Relaxed crystal structures

NaTaSi2N4 (P63/mmc), relaxed in r2SCAN:
{"group": "P6_3/mmc", "cell": {"a": 2.973, "c": 21.96}, "sites": [["Na", "2a", 0, 0, 0], ["Ta", "2b", 0, 0, 0.25], ["Si", "4f", "2/3", "1/3", 0.1168], ["N", "4f", "1/3", "2/3", 0.0845], ["N", "4f", "2/3", "1/3", 0.1912]]}

NaTaW2Si6N12 (P-62m), relaxed in r2SCAN:
{"group": "P-62m", "cell": {"a": 5.037, "c": 11.28}, "sites": [["Na", "1a", 0, 0, 0], ["Ta", "1b", 0, 0, 0.5], ["W", "2d", "1/3", "2/3", 0.5], ["Si", "6i", 0.3351, 0, 0.2377], ["N", "6i", 0.6692, 0, 0.1862], ["N", "6i", 0.337, 0, 0.3874]]}

NaTaW2Si6N12 (P63/mcm), relaxed in r2SCAN:
{"group": "P6_3/mcm", "cell": {"a": 5.037, "c": 22.479}, "sites": [["Na", "2b", 0, 0, 0], ["Ta", "2a", 0, 0, 0.25], ["W", "4c", "1/3", "2/3", 0.25], ["Si", "12k", 0.3351, 0, 0.1184], ["N", "12k", 0.6692, 0, 0.0926], ["N", "12k", 0.337, 0, 0.1935]]}

KNbMo2Si6N12 (P-62m), relaxed in r2SCAN:
{"group": "P-62m", "cell": {"a": 5.038, "c": 12.035}, "sites": [["K", "1a", 0, 0, 0], ["Nb", "1b", 0, 0, 0.5], ["Mo", "2d", "1/3", "2/3", 0.5], ["Si", "6i", 0.3346, 0, 0.2545], ["N", "6i", 0.6681, 0, 0.2062], ["N", "6i", 0.3369, 0, 0.3949]]}

K2Nb2MoSi6N12 (P-62m), relaxed in r2SCAN:
{"group": "P-62m", "cell": {"a": 5.097, "c": 11.799}, "sites": [["K", "2c", "1/3", "2/3", 0], ["Mo", "1b", 0, 0, 0.5], ["Nb", "2d", "1/3", "2/3", 0.5], ["Si", "6i", 0.3322, 0, 0.2512], ["N", "6i", 0.6654, 0, 0.1959], ["N", "6i", 0.3308, 0, 0.3914]]}

KTaWSi4N8 (Pmc21), relaxed in r2SCAN:
{"group": "Pmc2_1", "cell": {"a": 12.012, "b": 5.843, "c": 5.061}, "sites": [["K", "2a", 0, 0.2165, 0], ["Ta", "2b", 0.5, 0.1259, 0.0304], ["W", "2b", 0.5, 0.6241, 0.0321], ["Si", "4c", 0.2545, 0.1257, 0.365], ["Si", "4c", 0.2547, 0.6242, 0.3635], ["N", "4c", 0.3933, 0.1276, 0.3662], ["N", "4c", 0.394, 0.6226, 0.3631], ["N", "4c", 0.2029, 0.1245, 0.6988], ["N", "4c", 0.2036, 0.6245, 0.6966]]}

KTaWSi4N8 (Pmm2), relaxed in r2SCAN:
{"group": "Pmm2", "cell": {"a": 12.005, "b": 5.842, "c": 5.059}, "sites": [["K", "1a", 0, 0, 0.98], ["K", "1b", 0, 0.5, 0.4046], ["Ta", "1c", 0.5, 0, 0.0131], ["Ta", "1d", 0.5, 0.5, 0.0119], ["W", "2h", 0.5, 0.2494, 0.5112], ["Si", "2e", 0.2535, 0, 0.3474], ["Si", "2f", 0.2561, 0.5, 0.3449], ["Si", "4i", 0.254, 0.2507, 0.8437], ["N", "2e", 0.3934, 0, 0.3482], ["N", "2f", 0.3948, 0.5, 0.3477], ["N", "4i", 0.393, 0.2498, 0.8416], ["N", "2e", 0.2017, 0, 0.6792], ["N", "2f", 0.203, 0.5, 0.6766], ["N", "4i", 0.2035, 0.2505, 0.1789]]}

KNbMo2Si6N12 (P63/mcm), relaxed in r2SCAN:
{"group": "P6_3/mcm", "cell": {"a": 5.038, "c": 24.069}, "sites": [["K", "2b", 0, 0, 0], ["Nb", "2a", 0, 0, 0.25], ["Mo", "4c", "1/3", "2/3", 0.25], ["Si", "12k", 0.3346, 0, 0.1272], ["N", "12k", 0.6681, 0, 0.1031], ["N", "12k", 0.3369, 0, 0.1975]]}

KNbMo2Si6N12 (R32), relaxed in r2SCAN:
{"group": "R32", "cell": {"a": 5.038, "c": 36.098}, "sites": [["K", "3b", 0, 0, 0.5], ["Nb", "3a", 0, 0, 0], ["Mo", "6c", 0, 0, 0.3334], ["Si", "18f", 0.3335, 0.0011, 0.0819], ["N", "18f", 0.6658, -0.0012, 0.098], ["N", "18f", 0.3367, 0.0004, 0.035]]}
